Relaxed point defects in LuAuMg2O4 (P-3m1)

Each is one defect in a periodic cell, named by the atoms that it adds and removes. Nearby atoms may have rearranged, and its site needn't be the most stable one. Unless it was free, the lattice is the bulk crystal's, which may come from another functional.

O in place of one Mg atom (Au9Lu9Mg17O37, charge -2), loosely relaxed in r2SCAN:
72
Lattice="10.0444 0 0 5.0222 8.6987 0 0 0 11.1788" pbc="T T T"
Lu 5.022 2.929 0.013
Lu 10.042 0.059 0.301
O 10.035 2.07 0.964
O 3.355 1.94 1.081
O 6.69 1.943 1.081
O 5.02 4.87 1.095
O 8.364 4.865 1.072
O 11.724 4.869 1.074
O 6.81 7.687 1.081
O 13.276 7.683 1.083
O 10.044 7.771 1.085
O 10.029 0.423 2.745
Mg 3.334 1.967 3.037
Mg 6.727 1.968 3.037
Mg 8.402 4.827 3.027
Mg 11.708 4.836 3.031
Mg 6.774 7.764 3.002
Mg 10.055 7.771 3.03
Mg 13.345 7.778 3.004
Mg 5.027 4.88 3.061
O 3.383 0.033 3.542
O 6.68 0.035 3.541
O 5.029 2.92 3.492
O 6.748 5.823 3.507
O 13.358 5.833 3.521
O 10.052 5.852 3.493
O 1.909 3.059 3.66
O 8.152 3.055 3.667
O 5.044 8.012 3.847
Au 5.024 2.924 5.545
Au 10.043 5.835 5.547
Au 3.349 0.036 5.597
Au 6.705 0.037 5.596
Au 8.304 2.947 5.639
Au 1.751 2.956 5.634
Au 6.714 5.816 5.56
Au 13.383 5.82 5.575
Au 5.028 8.603 5.751
O 5.019 2.933 7.615
O 6.678 5.837 7.639
O 10.041 5.834 7.605
O 3.338 0.038 7.661
O 6.702 0.037 7.658
O 8.37 2.918 7.716
O 11.716 2.918 7.709
O 13.404 5.835 7.652
O 10.041 0.062 7.76
Mg 5.02 1.01 8.091
Mg 3.347 3.892 8.099
Mg 6.691 3.895 8.093
Mg 10.044 3.896 8.093
Mg 8.365 6.79 8.086
Mg 11.715 6.79 8.087
Mg 1.667 1.006 8.188
Mg 8.37 1.004 8.186
Mg 5.02 6.814 8.177
O 5.022 1.01 10.033
O 3.376 3.887 10.043
O 6.659 3.893 10.038
O 10.047 3.945 10.031
O 8.386 6.781 10.025
O 11.697 6.782 10.025
O 1.656 0.954 10.119
O 8.383 0.953 10.116
O 5.023 6.826 10.112
Lu 3.349 0.023 11.127
Lu 6.695 0.023 11.129
Lu 6.694 5.821 11.134
Lu 13.393 5.823 11.128
Lu 8.386 2.92 11.154
Lu 11.696 2.917 11.172
Lu 10.043 5.823 11.177

O in place of one Mg atom (Au9Lu9Mg17O37, charge -4), loosely relaxed in r2SCAN:
72
Lattice="10.0444 0 0 5.0222 8.6987 0 0 0 11.1788" pbc="T T T"
Lu 1.671 2.854 0.049
Lu 3.376 5.787 0.046
Lu 8.45 2.853 0.337
O 10.174 1.804 1.043
O 11.72 4.834 0.989
O 8.419 4.945 0.984
O 10.066 7.69 0.972
O 3.405 1.915 1.091
O 6.587 1.878 1.112
O 5.051 4.79 1.123
O 6.707 7.719 1.095
O 13.421 7.732 1.13
O 8.736 2.68 2.743
Mg 8.488 4.936 2.926
Mg 10.082 7.673 2.939
Mg 3.368 1.92 3.041
Mg 6.729 1.885 3.032
Mg 11.709 4.82 2.965
Mg 6.712 7.772 3.041
Mg 5.07 4.813 3.082
Mg 13.423 7.731 3.072
O 10.13 5.814 3.282
O 5.047 2.855 3.544
O 3.366 5.78 3.484
O 6.736 5.839 3.465
O 8.436 8.683 3.457
O 11.717 8.673 3.515
O 1.955 3.045 3.629
O 5.041 8.42 3.694
O 7.797 3.326 3.815
Au 3.338 5.778 5.543
Au 6.688 5.798 5.548
Au 8.432 8.675 5.542
Au 5.04 2.877 5.601
Au 1.759 2.963 5.609
Au 11.707 8.663 5.583
Au 8.303 3.022 5.737
Au 9.641 5.953 5.695
Au 5.021 8.613 5.666
O 3.358 0.001 7.63
O 3.356 5.781 7.612
O 1.67 2.883 7.687
O 5.039 2.891 7.677
O 6.662 5.758 7.657
O 11.735 8.69 7.656
O 15.058 8.693 7.738
O 8.398 2.859 7.754
Mg 8.451 6.689 8.033
Mg 1.688 0.948 8.109
Mg 5.024 0.942 8.099
Mg 3.341 3.857 8.111
Mg 5.022 6.745 8.124
Mg 11.711 6.729 8.111
Mg 8.374 0.949 8.204
Mg 6.724 3.849 8.186
Mg 10.055 3.845 8.214
O 10.114 5.743 8.536
O 1.724 0.944 10.042
O 5.037 0.951 10.033
O 3.376 3.87 10.049
O 8.226 6.848 10.015
O 8.368 0.989 10.133
O 6.739 3.828 10.117
O 5.022 6.72 10.06
O 11.93 6.849 10.066
O 10.009 3.653 10.16
Lu 10.06 5.77 10.794
Lu 5.042 2.891 11.131
Lu 6.712 5.786 11.158
Lu 5.046 8.695 11.163
Lu 8.378 8.674 11.173
Lu 11.748 8.688 11.177

O in place of one Au atom (Au8Lu9Mg18O37, charge +1), loosely relaxed in r2SCAN:
72
Lattice="10.0444 0 0 5.0222 8.6987 0 0 0 11.1788" pbc="T T T"
Lu 3.354 0.008 0.016
Lu 6.71 0.004 0.032
Lu 1.685 2.897 0.014
Lu 5.032 2.903 0.007
Lu 8.375 2.899 0.019
Lu 3.361 5.804 0.033
Lu 6.698 5.8 0.017
O 3.363 1.94 1.132
O 6.698 1.943 1.129
O 10.055 1.905 1.112
O 5.036 4.824 1.13
O 8.39 4.842 1.123
O 11.711 4.834 1.114
O 10.045 7.72 1.114
O 13.416 7.742 1.124
O 6.683 7.75 1.113
Mg 10.043 1.971 3.046
Mg 11.707 4.82 3.04
Mg 6.739 7.7 3.046
Mg 10.037 7.719 3.04
Mg 3.359 1.933 3.063
Mg 6.695 1.939 3.057
Mg 5.034 4.82 3.057
Mg 8.382 4.832 3.057
Mg 13.351 7.703 3.077
O 6.657 0.007 3.541
O 3.339 5.751 3.537
O 5.04 8.697 3.499
O 1.679 2.897 3.565
O 5.027 2.895 3.574
O 8.372 2.902 3.559
O 6.706 5.788 3.56
O 10.053 5.797 3.566
O 8.381 8.694 3.565
O 14.435 8.313 4.781
Au 3.411 0.004 5.605
Au 6.672 0.039 5.581
Au 1.702 2.942 5.605
Au 5.033 2.902 5.617
Au 8.382 2.909 5.601
Au 3.372 5.759 5.574
Au 6.717 5.797 5.602
Au 10.083 5.818 5.613
O 3.386 0.019 7.634
O 6.712 0.023 7.614
O 1.705 2.925 7.634
O 8.382 2.918 7.632
O 3.373 5.804 7.607
O 6.717 5.804 7.634
O 5.04 2.912 7.659
O 10.073 5.817 7.658
O 0.023 0.015 7.848
Mg 1.66 0.96 8.128
Mg 8.43 0.96 8.124
Mg 10.06 3.871 8.143
Mg 5.044 6.822 8.122
Mg 8.382 6.781 8.143
Mg 11.754 6.788 8.144
Mg 5.048 0.982 8.162
Mg 3.371 3.883 8.16
Mg 6.715 3.879 8.153
O 1.732 0.997 10.085
O 5.036 0.965 10.093
O 8.328 0.996 10.086
O 3.355 3.875 10.092
O 6.71 3.871 10.088
O 10.052 3.857 10.08
O 5.026 6.709 10.083
O 8.369 6.774 10.081
O 11.743 6.776 10.082
Lu 5.026 8.696 11.064
Lu 10.053 5.801 11.162

O in place of one Au atom (Au8Lu9Mg18O37, charge -1), loosely relaxed in r2SCAN:
72
Lattice="10.0444 0 0 5.0222 8.6987 0 0 0 11.1788" pbc="T T T"
Lu 6.695 0.003 -0.001
Lu 5.015 2.902 0.041
Lu 8.364 2.895 0
Lu 11.706 2.894 0.012
Lu 10.042 5.798 0
Lu 13.387 5.807 0.014
Lu 15.063 8.697 0.15
O 3.34 1.918 1.122
O 6.69 1.933 1.133
O 10.023 2.013 1.133
O 5.029 4.844 1.125
O 8.36 4.844 1.099
O 11.711 4.832 1.124
O 6.792 7.675 1.082
O 10.028 7.73 1.099
O 13.309 7.705 1.133
O 5.227 8.578 2.922
Mg 8.392 4.811 3.043
Mg 6.878 7.627 3.03
Mg 10.073 7.72 3.042
Mg 3.339 1.918 3.072
Mg 6.696 1.93 3.089
Mg 10.015 1.905 3.121
Mg 5.028 4.847 3.074
Mg 11.73 4.823 3.073
Mg 13.4 7.769 3.121
O 5.007 2.906 3.537
O 10.05 5.793 3.531
O 6.653 0.002 3.557
O 1.67 2.888 3.561
O 8.343 2.932 3.557
O 6.731 5.751 3.57
O 13.394 5.806 3.559
O 8.431 8.691 3.568
O 9.522 0.301 4.232
Au 3.359 0.012 5.623
Au 6.666 0.006 5.616
Au 1.684 2.89 5.617
Au 5.002 2.904 5.594
Au 8.344 2.91 5.613
Au 3.352 5.798 5.616
Au 6.691 5.79 5.622
Au 10.051 5.795 5.59
O 10.043 5.795 7.646
O 3.34 0.016 7.676
O 6.692 0.009 7.672
O 10.039 -0.001 7.738
O 1.679 2.894 7.67
O 5.009 2.901 7.65
O 8.355 2.891 7.667
O 3.349 5.793 7.669
O 6.675 5.793 7.673
Mg 1.596 0.931 8.137
Mg 8.431 0.926 8.137
Mg 5.021 0.975 8.131
Mg 3.343 3.865 8.145
Mg 6.683 3.856 8.127
Mg 10.038 3.851 8.12
Mg 5.008 6.844 8.135
Mg 8.358 6.769 8.098
Mg 11.723 6.771 8.122
O 8.385 6.754 10.043
O 1.652 0.969 10.122
O 5.027 0.992 10.076
O 8.377 0.96 10.126
O 6.674 3.846 10.074
O 3.349 3.863 10.094
O 10.04 3.871 10.07
O 5.005 6.778 10.121
O 11.71 6.762 10.072
Lu 3.348 0.002 11.132
Lu 6.691 5.796 11.132

O in place of one Au atom (Au8Lu9Mg18O37, charge -3), relaxed in r2SCAN:
72
Lattice="10.0444 0 0 5.0222 8.6987 0 0 0 11.1788" pbc="T T T"
Lu 3.332 0.019 0.045
Lu 6.718 0.02 0.044
Lu 6.685 5.842 0.028
Lu 13.41 5.843 0.036
Lu 5.026 2.955 0.12
Lu 10.047 0.051 0.453
O 10.048 2.239 1.032
O 8.411 4.827 1.037
O 11.681 4.826 1.035
O 3.317 1.98 1.135
O 6.733 1.98 1.136
O 10.047 7.745 1.125
O 5.027 4.902 1.204
O 6.842 7.653 1.173
O 13.251 7.656 1.177
O 10.049 0.186 2.651
Mg 10.05 2.007 2.971
Mg 8.469 4.761 2.97
Mg 11.623 4.757 2.967
Mg 3.336 1.959 3.091
Mg 6.716 1.961 3.091
Mg 10.047 7.732 3.08
Mg 6.505 7.677 3.242
Mg 13.586 7.678 3.238
Mg 5.024 5.11 3.282
O 5.026 2.959 3.536
O 6.939 5.65 3.538
O 13.153 5.648 3.527
O 10.048 5.791 3.502
O 3.328 0.012 3.58
O 6.718 0.014 3.58
O 8.407 2.882 3.579
O 11.692 2.879 3.581
O 5.021 7.023 4.399
Au 3.349 0.041 5.627
Au 6.699 0.039 5.627
Au 1.684 2.897 5.64
Au 5.026 2.924 5.584
Au 8.38 2.893 5.634
Au 6.815 5.734 5.614
Au 13.265 5.728 5.606
Au 10.053 5.83 5.569
O 5.024 2.916 7.647
O 10.049 5.851 7.645
O 3.354 0.05 7.691
O 6.695 0.049 7.692
O 10.047 0.037 7.722
O 1.703 2.901 7.712
O 8.352 2.901 7.702
O 6.681 5.831 7.701
O 13.409 5.832 7.696
Mg 10.049 3.894 8.036
Mg 3.373 3.909 8.126
Mg 6.678 3.906 8.122
Mg 8.353 6.8 8.108
Mg 11.74 6.8 8.112
Mg 1.604 0.933 8.188
Mg 8.446 0.933 8.186
Mg 5.024 1.006 8.181
Mg 5.022 6.883 8.166
O 10.047 3.937 9.967
O 5.025 1.027 10.127
O 3.416 3.899 10.076
O 6.635 3.894 10.072
O 8.375 6.809 10.056
O 11.721 6.808 10.059
O 1.655 0.948 10.165
O 8.392 0.951 10.164
O 5.023 6.829 10.177
Lu 8.371 2.936 11.059
Lu 11.724 2.935 11.056
Lu 10.047 5.836 11.134

O in place of one Au atom (Au8Lu9Mg18O37, charge -2, atomic moments summing to 0.9 μB), loosely relaxed in r2SCAN:
72
Lattice="10.0444 0 0 5.0222 8.6987 0 0 0 11.1788" pbc="T T T"
Lu 3.335 0.006 0.031
Lu 6.715 0.003 0.033
Lu 6.686 5.828 0.004
Lu 10.049 5.819 0.001
Lu 13.406 5.831 0.004
Lu 5.024 2.918 0.056
Lu 10.048 0.047 0.424
O 10.047 2.212 1.05
O 3.33 1.962 1.122
O 6.72 1.962 1.122
O 5.023 4.848 1.138
O 8.383 4.835 1.077
O 11.712 4.834 1.077
O 10.046 7.741 1.13
O 6.832 7.643 1.166
O 13.264 7.644 1.168
O 10.049 0.196 2.692
Mg 10.05 2.046 2.993
Mg 8.393 4.822 3.017
Mg 11.705 4.822 3.016
Mg 3.322 1.916 3.071
Mg 6.732 1.916 3.071
Mg 5.026 4.85 3.105
Mg 10.049 7.737 3.079
Mg 6.551 7.712 3.197
Mg 13.547 7.712 3.197
O 5.026 2.866 3.525
O 3.29 5.691 3.549
O 6.762 5.69 3.55
O 10.049 5.791 3.521
O 8.378 2.916 3.577
O 11.721 2.917 3.577
O 8.348 8.684 3.582
O 11.749 8.683 3.581
O 5.027 7.554 4.535
Au 3.343 0.027 5.634
Au 6.706 0.022 5.632
Au 1.687 2.894 5.632
Au 5.018 2.882 5.582
Au 8.369 2.892 5.63
Au 3.339 5.755 5.611
Au 6.708 5.756 5.61
Au 10.051 5.817 5.578
O 5.022 2.911 7.641
O 10.046 5.836 7.634
O 3.346 0.04 7.694
O 6.7 0.04 7.691
O 1.697 2.907 7.694
O 8.351 2.907 7.689
O 3.373 5.835 7.68
O 6.672 5.833 7.679
O 10.046 0.046 7.754
Mg 3.368 3.9 8.12
Mg 6.677 3.898 8.116
Mg 10.046 3.883 8.069
Mg 8.354 6.796 8.119
Mg 11.735 6.796 8.119
Mg 1.604 0.941 8.196
Mg 8.442 0.94 8.195
Mg 5.023 0.992 8.161
Mg 5.023 6.897 8.182
O 10.047 3.932 10.002
O 5.027 0.993 10.106
O 3.396 3.887 10.063
O 6.653 3.884 10.06
O 8.381 6.782 10.063
O 11.712 6.783 10.063
O 1.654 0.95 10.176
O 8.393 0.951 10.176
O 5.024 6.835 10.178
Lu 8.371 2.929 11.092
Lu 11.724 2.929 11.092

Lu in place of one O atom (Au9Lu10Mg18O35, charge +1), loosely relaxed in r2SCAN:
72
Lattice="10.0444 0 0 5.0222 8.6987 0 0 0 11.1788" pbc="T T T"
Lu 3.391 0.023 0.017
Lu 10.087 5.831 0.019
Lu 5.057 2.909 0.144
Lu 3.374 5.829 0.145
Lu 6.682 5.792 0.058
O 8.411 4.728 0.91
O 6.628 7.815 0.912
O 3.283 1.954 1.114
O 11.703 4.769 1.115
O 10.109 7.773 1.074
O 5.044 4.846 1.191
O 13.27 7.724 1.242
O 6.611 1.826 1.254
Lu 8.631 1.129 1.796
Mg 8.409 4.75 2.907
Mg 6.641 7.813 2.909
Mg 10.108 7.772 3.039
O 10.018 0.219 3.106
Mg 3.229 1.919 3.059
O 8.532 2.777 3.117
Mg 11.648 4.747 3.061
Mg 5.028 4.839 3.126
Mg 6.551 2.072 3.31
Mg 13.45 7.551 3.304
O 6.746 5.83 3.376
O 10.023 5.814 3.445
O 8.369 8.677 3.446
O 6.828 0.076 3.496
O 4.845 2.932 3.543
O 3.289 5.645 3.54
O 11.648 2.865 3.651
Mg 9.963 1.894 4.258
Au 6.789 5.849 5.471
Au 10.013 5.832 5.513
Au 8.377 8.656 5.515
Au 6.761 0.037 5.589
Au 4.853 2.908 5.609
Au 7.742 3.04 5.624
Au 3.276 5.674 5.606
Au 4.862 8.106 5.62
Au 1.814 2.986 5.69
Mg 8.502 1.048 7.554
O 6.726 5.819 7.555
O 10.057 5.85 7.577
O 8.412 8.69 7.578
O 6.752 0.037 7.688
O 1.748 2.943 7.722
O 4.966 2.893 7.651
O 13.358 5.765 7.65
Mg 1.73 0.984 8.013
Mg 6.653 3.872 8.011
Mg 10.092 3.916 8.004
Mg 5.005 6.734 8.014
Mg 5.04 0.98 8.104
Mg 8.377 6.773 8.099
Mg 11.738 6.783 8.106
Mg 3.397 3.901 8.216
O 10.039 0.049 8.312
O 8.414 2.885 8.302
O 1.894 1.075 9.995
O 6.456 3.965 9.999
O 10.257 4.014 9.988
O 4.989 6.507 10
O 5.066 1.025 10.074
O 8.379 6.771 10.068
O 11.79 6.78 10.076
O 3.411 3.905 10.15
Lu 8.352 3.185 10.43
Lu 5.249 8.536 10.444
O 8.746 1.191 10.859
Lu 1.813 2.98 11.03
Lu 11.676 8.679 11.074

Lu in place of one O atom (Au9Lu10Mg18O35, charge +3), loosely relaxed in r2SCAN:
72
Lattice="10.0444 0 0 5.0222 8.6987 0 0 0 11.1788" pbc="T T T"
Lu 6.677 0.022 0.009
Lu 3.359 5.768 0.009
Lu 3.373 0.012 0.058
Lu 1.7 2.914 0.053
Lu 5.03 2.903 0.074
Lu 8.361 2.917 0.061
Lu 6.706 5.782 0.061
O 8.406 4.853 1.119
O 11.715 4.86 1.113
O 10.069 7.711 1.112
O 3.338 1.926 1.166
O 6.721 1.914 1.158
O 5.019 4.86 1.159
O 13.401 7.736 1.245
O 10.057 2.011 1.368
O 6.754 7.71 1.359
Lu 0.03 0.023 1.866
Mg 8.368 4.837 3.043
Mg 11.703 4.807 3.039
Mg 10.009 7.721 3.038
Mg 6.65 1.948 3.102
Mg 3.396 1.96 3.108
Mg 5.013 4.787 3.103
Mg 12.917 7.46 3.188
Mg 10.034 2.394 3.432
Mg 7.068 7.509 3.46
O 6.56 0.035 3.574
O 3.456 0.063 3.612
O 5.026 2.903 3.624
O 1.786 2.962 3.618
O 8.246 2.98 3.612
O 3.315 5.67 3.575
O 6.702 5.66 3.61
O 10.046 5.793 3.558
Au 14.911 8.628 4.68
Au 6.659 0.004 5.616
Au 3.333 5.766 5.618
Au 10.047 5.795 5.63
Au 3.446 0.05 5.656
Au 5.038 2.906 5.675
Au 1.77 2.953 5.661
Au 8.299 2.955 5.654
Au 6.716 5.709 5.653
O 13.374 5.783 7.649
O 11.699 8.689 7.648
O 3.405 0 7.682
O 1.704 2.946 7.686
O 5.048 2.912 7.726
O 8.376 2.954 7.676
O 6.752 5.772 7.675
O 10.054 5.803 7.689
O 0.007 0.001 7.939
Mg 1.777 1.025 8
Mg 8.29 1.033 7.966
Mg 5.042 6.656 7.962
Mg 11.724 6.767 8.14
Mg 5.042 0.985 8.193
Mg 3.377 3.871 8.194
Mg 6.709 3.871 8.224
Mg 10.061 3.877 8.161
Mg 8.391 6.772 8.163
O 1.778 1.024 10.04
O 8.249 1.057 9.995
O 5.041 6.605 9.989
Lu 15.048 8.681 10.047
O 5.019 0.968 10.14
O 10.053 3.807 10.119
O 3.35 3.859 10.141
O 8.325 6.802 10.122
O 11.778 6.799 10.097
O 6.714 3.874 10.167
Lu 10.055 5.802 11.134

Lu in place of one O atom (Au9Lu10Mg18O35, charge +5), loosely relaxed in r2SCAN:
72
Lattice="10.0444 0 0 5.0222 8.6987 0 0 0 11.1788" pbc="T T T"
Lu 5.023 3 0.02
Lu 8.369 3.022 0.144
Lu 11.734 3.027 0.148
O 3.387 2.005 1.129
O 6.668 2.006 1.125
O 10.052 1.936 1.172
O 6.626 7.749 1.181
O 10.048 7.747 1.243
O 13.474 7.75 1.176
O 5.023 5.161 1.254
O 8.336 5.158 1.258
O 11.757 5.165 1.26
Mg 8.189 7.069 2.294
Mg 11.915 7.074 2.286
Lu 5.026 7.04 2.559
Mg 3.334 1.72 3.047
Mg 6.727 1.719 3.045
Mg 10.056 2.008 3.091
Mg 5.019 4.436 3.18
Mg 8.347 4.675 3.216
Mg 11.737 4.686 3.218
O 1.732 2.787 3.545
O 8.333 2.777 3.55
O 6.633 5.745 3.491
O 3.407 5.752 3.487
O 5.03 2.573 3.608
O 10.034 5.845 3.599
O 8.293 8.535 3.604
O 11.814 8.533 3.6
Mg 10.054 7.866 4.122
Au 10.081 0.528 5.58
Au 1.717 2.846 5.6
Au 5.025 2.781 5.641
Au 8.364 2.833 5.604
Au 6.645 5.858 5.557
Au 13.423 5.855 5.554
Au 12.058 8.68 5.648
Au 3.029 0 5.653
Au 10.031 5.701 5.672
O 8.38 2.977 7.631
O 11.721 2.98 7.628
O 6.687 5.859 7.603
O 13.391 5.862 7.603
O 3.3 0.077 7.677
O 6.753 0.078 7.672
O 5.024 2.961 7.657
O 10.036 5.816 7.692
O 10.052 0.111 7.789
Mg 5.018 6.866 8.025
Mg 5.025 1.025 8.074
Mg 3.354 3.929 8.12
Mg 6.697 3.926 8.12
Mg 8.354 6.829 8.09
Mg 11.722 6.828 8.084
Mg 1.673 1.078 8.174
Mg 8.383 1.073 8.168
Mg 10.049 3.895 8.214
O 5.025 6.867 10.007
O 5.027 1.098 10.062
O 1.712 1.158 10.127
O 8.344 1.155 10.12
O 3.334 3.935 10.111
O 6.72 3.933 10.113
O 8.378 6.901 10.067
O 11.712 6.9 10.062
O 10.052 3.932 10.191
Lu 10.048 0.156 10.957
Lu 6.691 5.887 10.984
Lu 13.401 5.887 10.98
Lu 3.373 0.167 11.073
Lu 6.684 0.166 11.069
Lu 10.047 5.904 11.103

Lu in place of one O atom (Au9Lu10Mg18O35, charge -1), loosely relaxed in r2SCAN:
72
Lattice="10.0444 0 0 5.0222 8.6987 0 0 0 11.1788" pbc="T T T"
Lu 3.367 0.02 0.026
Lu 1.722 2.931 0.003
Lu 6.695 5.801 0.002
Lu 10.069 5.809 0.027
Lu 5.063 2.913 0.115
Lu 3.377 5.833 0.115
O 8.379 4.743 0.915
O 6.623 7.787 0.915
O 3.352 1.936 1.15
O 6.818 1.891 1.146
O 10.05 7.74 1.115
O 13.416 7.866 1.143
O 11.721 4.84 1.15
O 5.06 4.858 1.175
Lu 8.935 1.297 1.697
Mg 8.385 4.72 2.89
Mg 6.604 7.808 2.891
O 10.023 0.245 3.145
Mg 3.259 1.914 3.078
O 8.564 2.764 3.149
Mg 5.026 4.84 3.109
Mg 11.656 4.775 3.079
Mg 10.018 7.722 3.061
Mg 6.637 1.982 3.216
Mg 13.403 7.668 3.217
O 6.738 5.828 3.391
O 4.924 2.905 3.51
O 13.347 5.723 3.51
O 9.987 5.771 3.464
O 8.313 8.671 3.467
O 11.696 8.691 3.53
O 11.685 2.886 3.656
Mg 9.981 1.903 4.302
Au 6.775 5.845 5.477
Au 10.011 5.816 5.526
Au 8.362 8.664 5.529
Au 4.895 2.909 5.596
Au 3.295 5.696 5.596
Au 11.708 8.695 5.62
Au 7.714 2.838 5.667
Au 1.869 3.016 5.689
Au 14.668 8.187 5.672
O 6.732 5.82 7.558
O 10.069 5.854 7.582
O 8.43 8.692 7.584
O 6.697 0.004 7.709
O 4.972 2.905 7.66
O 1.777 2.958 7.714
O 3.326 5.759 7.661
Mg 1.772 1.008 8.033
Mg 8.419 0.996 8.023
Mg 6.685 3.879 8.023
Mg 10.13 3.93 8.032
Mg 5.028 6.751 8.024
Mg 5.036 0.987 8.14
Mg 8.386 6.774 8.098
Mg 11.741 6.771 8.141
O 0.106 0.032 8.275
O 8.452 2.976 8.273
Mg 3.406 3.902 8.278
O 1.928 1.097 9.988
O 6.499 3.941 9.998
O 10.283 4.027 9.987
O 4.989 6.56 9.999
O 8.304 0.932 10.103
O 5.037 1.018 10.097
O 8.396 6.782 10.05
O 11.767 6.76 10.097
O 3.409 3.905 10.201
Lu 8.403 3.069 10.454
Lu 5.181 8.647 10.455
Lu 11.674 8.677 11.118

Lu in place of one O atom (Au9Lu10Mg18O35, charge -3), loosely relaxed in r2SCAN:
72
Lattice="10.0444 0 0 5.0222 8.6987 0 0 0 11.1788" pbc="T T T"
Lu 6.706 5.805 0.007
Lu 3.395 0.037 0.063
Lu 1.711 2.925 0.062
Lu 5.051 2.924 0.074
Lu 3.379 5.815 0.075
Lu 10.097 5.825 0.069
O 6.843 2.032 0.942
O 8.374 4.794 0.948
O 6.663 7.758 0.946
O 13.549 7.814 0.945
O 10.122 7.783 1.014
O 3.373 1.958 1.168
O 11.752 4.848 1.172
O 5.071 4.864 1.158
Lu 8.732 1.18 1.693
Mg 8.417 4.736 2.909
Mg 6.63 7.825 2.908
O 6.914 0.13 2.956
Mg 10.191 7.824 2.994
Mg 3.267 1.928 3.087
Mg 5.043 4.848 3.079
Mg 11.672 4.773 3.091
O 9.999 0.176 3.156
O 8.499 2.779 3.158
Mg 13.418 7.63 3.24
Mg 6.622 2.011 3.253
O 6.749 5.832 3.392
O 10.024 5.818 3.407
O 8.366 8.678 3.411
O 4.928 2.934 3.49
O 3.332 5.705 3.494
O 11.661 2.871 3.589
Mg 9.994 1.905 4.197
Au 10.05 5.824 5.512
Au 6.802 5.855 5.462
Au 8.374 8.689 5.513
Au 4.94 2.934 5.596
Au 3.347 5.717 5.601
Au 11.256 8.461 5.615
Au 1.906 3.04 5.675
Au 7.686 2.257 5.777
Au 14.132 8.449 5.77
O 6.747 5.828 7.527
O 3.37 0.003 7.604
O 10.065 5.819 7.605
O 1.752 2.945 7.746
O 4.977 2.917 7.674
O 3.342 5.756 7.679
Mg 6.698 3.878 7.997
Mg 5.036 6.764 7.996
Mg 1.76 1.013 8.091
Mg 5.075 0.963 8.093
Mg 10.129 3.92 8.094
Mg 8.401 6.781 8.1
Mg 11.744 6.816 8.099
Mg 8.431 1.004 8.18
O 0.111 0.011 8.318
O 8.436 2.994 8.319
Mg 3.388 3.89 8.268
O 6.761 0.039 8.479
O 6.49 3.994 9.961
O 5.029 6.527 9.964
O 1.899 1.1 10.053
O 4.905 1.088 10.076
O 10.269 4.003 10.054
O 11.761 6.61 10.081
O 8.402 6.787 10.052
O 3.368 3.879 10.185
O 8.493 1.041 10.287
Lu 8.359 3.137 10.547
Lu 5.216 8.578 10.544
Lu 11.679 8.682 10.748

Lu in place of one O atom (Au9Lu10Mg18O35, charge +2, atomic moments summing to 0.6 μB), loosely relaxed in r2SCAN:
72
Lattice="10.0444 0 0 5.0222 8.6987 0 0 0 11.1788" pbc="T T T"
Lu 6.685 0.009 0.041
Lu 3.351 5.781 0.039
Lu 3.373 0.008 0.055
Lu 1.698 2.914 0.052
Lu 5.03 2.903 0.09
Lu 8.362 2.909 0.054
Lu 6.706 5.784 0.056
O 8.401 4.846 1.114
O 11.702 4.85 1.112
O 10.054 7.705 1.11
O 3.333 1.922 1.171
O 6.727 1.916 1.166
O 5.025 4.867 1.17
O 13.318 7.684 1.329
O 10.057 2.032 1.352
O 6.809 7.677 1.371
Lu 5.051 8.693 1.712
Mg 11.692 4.828 3.04
Mg 8.368 4.851 3.043
Mg 10.007 7.718 3.037
Mg 3.38 1.958 3.118
Mg 6.662 1.952 3.114
Mg 5.015 4.806 3.119
Mg 13.002 7.52 3.321
Mg 10.037 2.314 3.401
Mg 6.989 7.567 3.467
O 6.542 0.043 3.579
O 3.453 0.058 3.617
O 5.023 2.908 3.614
O 1.77 2.976 3.606
O 8.262 2.991 3.599
O 3.309 5.667 3.592
O 6.707 5.682 3.618
O 10.038 5.8 3.56
Au 14.923 8.694 4.688
Au 6.616 0.013 5.624
Au 1.753 2.97 5.648
Au 8.315 2.966 5.644
Au 3.322 5.728 5.637
Au 10.049 5.797 5.635
Au 3.466 0.036 5.658
Au 5.036 2.907 5.673
Au 6.73 5.704 5.661
O 5.044 2.903 7.734
O 8.377 2.947 7.678
O 1.706 2.952 7.682
O 6.753 5.76 7.692
O 10.057 5.798 7.7
O 13.371 5.77 7.674
O 8.447 8.688 7.689
O 11.689 8.681 7.663
Mg 1.787 1.019 7.935
Mg 8.311 1.008 7.887
Mg 5.041 6.668 7.917
O 5.055 8.697 7.898
Mg 5.05 0.979 8.215
Mg 3.377 3.865 8.21
Mg 6.71 3.858 8.225
Mg 10.061 3.87 8.157
Mg 8.391 6.765 8.161
Mg 11.727 6.763 8.15
Lu 10.043 0.007 9.971
O 1.809 1.042 10.007
O 8.24 1.047 9.98
O 5.03 6.621 9.998
O 10.052 3.807 10.114
O 8.327 6.797 10.117
O 11.772 6.795 10.107
O 5.028 0.971 10.161
O 3.358 3.866 10.157
O 6.705 3.869 10.168
Lu 10.05 5.8 11.138
